Relaxed structures from a DFT study of the etch step Br2(g) → Br (on 1 Al) + Br (on 1 O) (Br2 breaking its Br-Br bond) on bare α-Al2O3(0001)

They can include metastable forms, forms that only their symmetry keeps from distorting, and reference structures, such as a clean host or a free molecule. Many lattices were held, and may come from another functional. Learned potentials proposed many of the starting structures, and made any amorphous part.

A slab (56 Al, 2 Br and 84 O atoms), relaxed in r2SCAN+rVV10 with the first 35 atoms held:
142
Lattice="12.5758 0 0 -6.2879 10.891 0 0 0 25" pbc="T T F"
Al 0.001 0 6
Al 8.085 1.556 6
Al 3.594 3.112 6
Al -0.897 4.668 6
Al 7.187 6.224 6
Al 2.696 7.78 6
Al -1.796 9.335 6
O 11.002 0.59 6.137
O 1.299 1.069 6.137
O 3.871 1.453 6.137
O 6.511 2.146 6.137
O 9.383 2.625 6.137
O -0.621 3.009 6.137
O 2.019 3.702 6.137
O 4.892 4.181 6.137
O 7.464 4.565 6.137
O -2.472 5.258 6.137
O 0.401 5.737 6.137
O 2.972 6.121 6.137
O 5.612 6.814 6.137
O -4.091 7.293 6.137
O -1.519 7.677 6.137
O 1.121 8.369 6.137
O 3.994 8.848 6.137
O 6.565 9.233 6.137
O -3.37 9.925 6.137
O -0.498 10.404 6.137
O 2.074 10.789 6.137
Al 5.391 1.038 7.002
Al 0.899 2.594 7.002
Al 8.984 4.149 7.002
Al 4.492 5.705 7.002
Al 0.001 7.261 7.002
Al -4.491 8.817 7.002
Al 3.594 10.373 7.002
Al 2.696 0.52 7.28
Al 10.781 2.076 7.281
Al 6.289 3.631 7.28
Al 1.797 5.186 7.282
Al -2.693 6.741 7.282
Al 5.39 8.298 7.281
Al 0.899 9.854 7.281
O 4.276 0.06 8.281
O 6.79 0.56 8.28
O 9.594 0.931 8.278
O -0.215 1.621 8.276
O 2.299 2.116 8.276
O 5.104 2.489 8.275
O 7.869 3.176 8.279
O 10.38 3.674 8.276
O 0.611 4.047 8.277
O 3.382 4.735 8.274
O 5.893 5.23 8.279
O 8.695 5.603 8.28
O -1.112 6.286 8.283
O 1.401 6.784 8.282
O 4.205 7.158 8.281
O 6.972 7.844 8.283
O -3.09 8.341 8.283
O -0.285 8.711 8.28
O 2.482 9.397 8.28
O 4.998 9.893 8.281
O -4.778 10.263 8.278
Al 0.004 0.006 9.165
Al 8.086 1.558 9.174
Al 3.592 3.116 9.164
Al -0.899 4.663 9.177
Al 7.185 6.223 9.176
Al 2.695 7.778 9.177
Al -1.792 9.333 9.175
Al 5.394 1.039 9.575
Al 0.9 2.599 9.595
Al 8.984 4.152 9.579
Al 4.491 5.707 9.579
Al 0.001 7.255 9.582
Al -4.491 8.814 9.574
Al 3.592 10.371 9.577
O 8.371 0.104 10.474
O 11.176 0.476 10.462
O 1.115 0.956 10.455
O 3.886 1.663 10.458
O 6.685 2.033 10.472
O 9.196 2.531 10.47
O -0.62 3.226 10.457
O 2.206 3.602 10.451
O 4.711 4.09 10.47
O 7.474 4.775 10.474
O -2.3 5.145 10.476
O 0.217 5.638 10.485
O 2.983 6.329 10.478
O 5.786 6.703 10.476
O 8.3 7.202 10.479
O -1.51 7.886 10.475
O 1.293 8.255 10.477
O 3.809 8.755 10.477
O 6.592 9.439 10.499
O -3.212 9.813 10.49
O -0.689 10.31 10.475
Al 2.698 0.543 11.443
Al 10.782 2.083 11.46
Al 6.287 3.631 11.471
Al 1.795 5.171 11.48
Al -2.69 6.736 11.475
Al 5.385 8.298 11.479
Al 0.898 9.853 11.474
Al 12.563 0.017 11.733
Al 3.591 3.122 11.734
Al 8.084 1.557 11.751
Al -0.886 4.652 11.76
Al 7.185 6.223 11.754
Al 2.691 7.774 11.755
Al -1.797 9.338 11.756
O 6.961 0.448 12.615
O 9.606 1.142 12.61
O -0.399 1.543 12.574
O 2.461 2.015 12.558
O 5.107 2.698 12.609
O 7.682 3.081 12.615
O -2.02 3.557 12.619
O 0.628 4.218 12.634
O 3.194 4.634 12.62
O 6.066 5.115 12.618
O 8.706 5.81 12.619
O -1.296 6.184 12.619
O 1.573 6.662 12.621
O 4.213 7.367 12.623
O 6.782 7.749 12.619
O -2.917 8.229 12.617
O -0.278 8.92 12.619
O 2.292 9.301 12.618
O 5.17 9.792 12.615
O -2.209 10.867 12.612
Al 5.385 1.04 12.749
Al -4.495 8.82 12.704
O -4.781 10.504 12.667
Al 8.982 4.15 12.752
Al 4.491 5.706 12.755
Al -0.001 7.259 12.753
Al 3.59 10.373 12.751
Al 0.902 2.568 12.945
Br 1.335 0.757 15.059
Br 1.029 1.767 17.142
